Relaxed structures: In0.4375Ga0.5625As/In0.4375Al0.5Ga0.0625As on In0.375Al0.625As(001)

Each layer is strained to the substrate's lattice, and an alloy is one quasirandom cell.

Bulk In0.4375Al0.5Ga0.0625As, strained in its (001) plane (8 Al, 16 As, 1 Ga and 7 In atoms), relaxed in r2SCAN+rVV10:
32
Lattice="8.235 0 0 0 8.235 0 0 0 11.7259" pbc="T T T"
Al 4.149 4.144 0.78
Al 8.203 4.149 0.781
Al 4.153 8.199 0.795
In 8.203 8.197 0.786
As 2.058 4.231 2.089
As 6.176 4.119 2.2
As 2.156 8.128 2.225
As 6.082 0 2.336
In 2.073 2.109 3.638
Al 6.162 2.107 3.644
Al 2.073 6.128 3.633
Al 6.161 6.13 3.638
As 4.117 6.063 5.015
As 8.233 6.085 4.992
As 4.228 2.162 5.127
As 8.128 2.152 5.102
Al 4.144 4.149 6.539
Ga 8.198 4.154 6.533
In 4.154 8.197 6.542
In 8.198 8.202 6.544
As 2.064 4.122 7.861
As 6.158 4.232 7.974
As 2.06 0.004 8.064
As 6.175 8.133 8.178
In 2.082 2.121 9.554
In 6.155 2.118 9.553
In 2.081 6.12 9.555
Al 6.16 6.127 9.553
As 8.13 6.06 10.994
As 0.001 2.165 11.109
As 4.231 6.161 11.085
As 4.119 2.062 11.2

A superlattice of the two layers (14 Al, 48 As, 15 Ga and 19 In atoms), relaxed in r2SCAN:
96
Lattice="8.235 0 0 0 8.235 0 0 0 35.1642" pbc="T T T"
Ga 4.151 4.149 0.739
In 8.203 4.154 0.72
In 8.206 8.196 0.724
Ga 4.153 8.199 0.758
As 2.159 4.201 2.155
As 2.148 8.148 2.184
As 6.074 4.131 2.26
As 6.093 8.223 2.287
Ga 2.112 6.159 3.627
In 2.103 2.073 3.674
Ga 6.122 2.076 3.655
Ga 6.129 6.162 3.661
As 0.006 6.095 4.966
As 8.12 2.152 5.079
As 4.116 6.175 5.096
As 4.226 2.054 5.208
Ga 4.144 4.15 6.524
Ga 8.192 4.161 6.501
Ga 4.155 8.197 6.535
In 8.2 8.204 6.529
As 2.06 4.119 7.844
As 2.168 0.003 7.939
As 6.158 4.225 7.962
As 6.069 8.133 8.055
In 2.129 2.087 9.498
In 6.123 2.085 9.504
In 2.116 6.152 9.495
Ga 6.122 6.157 9.499
As 8.131 6.17 10.881
As 0.011 2.062 10.998
As 4.226 6.157 11.085
As 4.125 2.069 11.204
Ga 4.159 4.148 12.54
In 8.199 4.154 12.533
Ga 4.16 8.196 12.536
In 8.202 8.195 12.519
As 2.167 4.229 13.956
As 2.156 8.12 13.961
As 6.087 0.004 14.077
As 6.071 4.11 14.072
In 2.115 2.062 15.426
Ga 2.122 6.169 15.448
Ga 6.122 6.17 15.44
Ga 6.114 2.063 15.48
As 8.227 6.094 16.749
As 8.148 2.139 16.853
As 4.136 6.188 16.92
As 4.198 2.041 17.025
Al 4.146 4.144 18.316
Al 8.201 4.148 18.257
In 8.201 8.2 18.316
Al 4.151 8.203 18.378
As 2.042 4.209 19.611
As 6.188 4.138 19.72
As 2.141 8.146 19.784
As 6.094 8.226 19.892
In 2.066 2.116 21.206
Al 6.167 2.117 21.179
Al 2.066 6.119 21.163
Al 6.166 6.127 21.194
As 0.002 6.083 22.547
As 4.11 6.059 22.561
As 4.236 2.165 22.678
As 8.118 2.154 22.663
Al 4.142 4.15 24.1
Ga 8.195 4.155 24.094
In 4.152 8.195 24.105
In 8.197 8.2 24.11
As 2.06 4.123 25.427
As 6.158 4.234 25.541
As 2.056 0.005 25.641
As 6.176 8.131 25.755
In 2.072 2.13 27.134
In 6.162 2.125 27.132
In 2.072 6.115 27.137
Al 6.166 6.12 27.134
As 8.125 6.046 28.601
As 0 2.178 28.716
As 4.23 6.147 28.656
As 4.118 2.075 28.77
Al 4.147 4.144 30.106
Al 4.151 8.199 30.066
In 8.198 8.197 30.109
Al 8.2 4.148 30.152
As 2.081 4.235 31.456
As 2.18 8.118 31.509
As 6.047 0.005 31.625
As 6.145 4.113 31.571
In 2.122 2.071 32.957
Al 6.117 2.068 32.997
Al 2.121 6.164 32.98
Al 6.128 6.166 32.967
As 8.231 6.179 34.234
As 8.146 2.054 34.346
As 4.141 6.168 34.453
As 4.209 2.061 34.563
